Relaxed structures: InPd4Sb3

In InPd4Sb3, a fraction x of the Sb atoms was replaced by Bi. Every composition used one cell of 8 atoms with 3 of these sites, and the atoms and the lattice relaxed.

InPd4Sb3 (Imm2), relaxed in PBEsol (our DFT code):
{"group": "Imm2", "cell": {"a": 4.064, "b": 11.191, "c": 7.008}, "sites": [["In", "2a", 0, 0, 0.3466], ["Pd", "4d", 0, 0.1245, 0.002], ["Pd", "4d", 0, 0.3729, 0.0183], ["Sb", "2b", 0, 0.5, 0.342], ["Sb", "4d", 0, 0.2594, 0.6767]]}

InPd4Sb3 (Imm2), relaxed in N12 (VASP):
{"group": "Imm2", "cell": {"a": 4.036, "b": 11.318, "c": 6.944}, "sites": [["In", "2a", 0, 0, 0.3459], ["Pd", "4d", 0, 0.1248, 0.998], ["Pd", "4d", 0, 0.3725, 0.0221], ["Sb", "2b", 0, 0.5, 0.3436], ["Sb", "4d", 0, 0.2619, 0.6765]]}

InPd4Sb3 (Imm2), relaxed in HSE06 (our DFT code):
{"group": "Imm2", "cell": {"a": 4.065, "b": 11.411, "c": 6.956}, "sites": [["In", "2a", 0, 0, 0.3492], ["Pd", "4d", 0, 0.1242, 0.9993], ["Pd", "4d", 0, 0.3721, 0.0207], ["Sb", "2b", 0, 0.5, 0.3428], ["Sb", "4d", 0, 0.262, 0.6754]]}

InPd4BiSb2 (Imm2), relaxed in PBEsol (our DFT code):
{"group": "Imm2", "cell": {"a": 4.137, "b": 11.261, "c": 7.01}, "sites": [["Bi", "2b", 0, 0.5, 0.346], ["In", "2a", 0, 0, 0.3482], ["Pd", "4d", 0, 0.129, 0.0182], ["Pd", "4d", 0, 0.374, 0.0014], ["Sb", "4d", 0, 0.2482, 0.6746]]}

InPd4BiSb2 (Imm2), relaxed in HSE06 (our DFT code):
{"group": "Imm2", "cell": {"a": 4.117, "b": 11.55, "c": 6.962}, "sites": [["Bi", "2b", 0, 0.5, 0.346], ["In", "2a", 0, 0, 0.3493], ["Pd", "4d", 0, 0.1292, 0.0165], ["Pd", "4d", 0, 0.3735, 0.003], ["Sb", "4d", 0, 0.2503, 0.6743]]}

InPd4Bi2Sb (Imm2), relaxed in PBEsol (our DFT code):
{"group": "Imm2", "cell": {"a": 4.163, "b": 11.234, "c": 7.159}, "sites": [["Bi", "4d", 0, 0.2585, 0.3237], ["In", "2a", 0, 0, 0.6531], ["Pd", "4d", 0, 0.1215, 0.9978], ["Pd", "4d", 0, 0.3768, 0.982], ["Sb", "2b", 0, 0.5, 0.6573]]}

InPd4Bi2Sb (Imm2), relaxed in N12 (VASP):
{"group": "Imm2", "cell": {"a": 4.15, "b": 11.472, "c": 7.085}, "sites": [["Bi", "4d", 0, 0.2614, 0.6752], ["In", "2a", 0, 0, 0.3474], ["Pd", "4d", 0, 0.1204, 0.9973], ["Pd", "4d", 0, 0.3773, 0.0227], ["Sb", "2b", 0, 0.5, 0.345]]}

InPd4Bi3 (Imm2), relaxed in PBEsol (our DFT code):
{"group": "Imm2", "cell": {"a": 4.242, "b": 11.192, "c": 7.222}, "sites": [["Bi", "2b", 0, 0.5, 0.3459], ["Bi", "4d", 0, 0.2484, 0.675], ["In", "2a", 0, 0, 0.3469], ["Pd", "4d", 0, 0.1251, 0.0174], ["Pd", "4d", 0, 0.3771, 0.0027]]}

InPd4Bi3 (Imm2), relaxed in HSE06 (our DFT code):
{"group": "Imm2", "cell": {"a": 4.209, "b": 11.624, "c": 7.108}, "sites": [["Bi", "2b", 0, 0.5, 0.3465], ["Bi", "4d", 0, 0.2496, 0.674], ["In", "2a", 0, 0, 0.3489], ["Pd", "4d", 0, 0.125, 0.0165], ["Pd", "4d", 0, 0.3775, 0.0032]]}
